Relaxed structures: Sr2NiO2Cl2

In Sr2NiO2Cl2, the spins of the Ni atoms were started parallel, alternating in sign from one plane of Ni to the next, or absent. Indices refer to the conventional cell of the ordered crystal (I4/mmm). The atoms, the lattice and the sizes of the moments relaxed in each state.

Sr2NiO2Cl2 (I4/mmm), spins alternating (001) planes, relaxed in PBEsol (VASP):
{"group": "I4/mmm", "cell": {"a": 3.855, "c": 16.003}, "sites": [["Cl", "4e", 0, 0, 0.1839], ["Ni", "2a", 0, 0, 0], ["O", "4c", 0, 0.5, 0], ["Sr", "4e", 0, 0, 0.3929]]}

Sr2NiO2Cl2 (I4/mmm), spins alternating (110) planes, relaxed in PBEsol (VASP):
{"group": "I4/mmm", "cell": {"a": 3.85, "c": 16.026}, "sites": [["Cl", "4e", 0, 0, 0.1838], ["Ni", "2a", 0, 0, 0], ["O", "4c", 0, 0.5, 0], ["Sr", "4e", 0, 0, 0.393]]}

Sr2NiO2Cl2 (started in I4/mmm), spins alternating (101) planes, relaxed in PBEsol (VASP):
{"group": "Immm", "cell": {"a": 3.829, "b": 3.887, "c": 15.989}, "sites": [["Cl", "4i", 0, 0, 0.1839], ["Ni", "2a", 0, 0, 0], ["O", "2b", 0, 0.5, 0.5], ["O", "2d", 0, 0.5, 0], ["Sr", "4i", 0, 0, 0.3928]]}

Sr2NiO2Cl2 (I4/mmm), no spin, relaxed in PBEsol (VASP):
{"group": "I4/mmm", "cell": {"a": 3.852, "c": 16.017}, "sites": [["Cl", "4e", 0, 0, 0.1838], ["Ni", "2a", 0, 0, 0], ["O", "4c", 0, 0.5, 0], ["Sr", "4e", 0, 0, 0.3929]]}
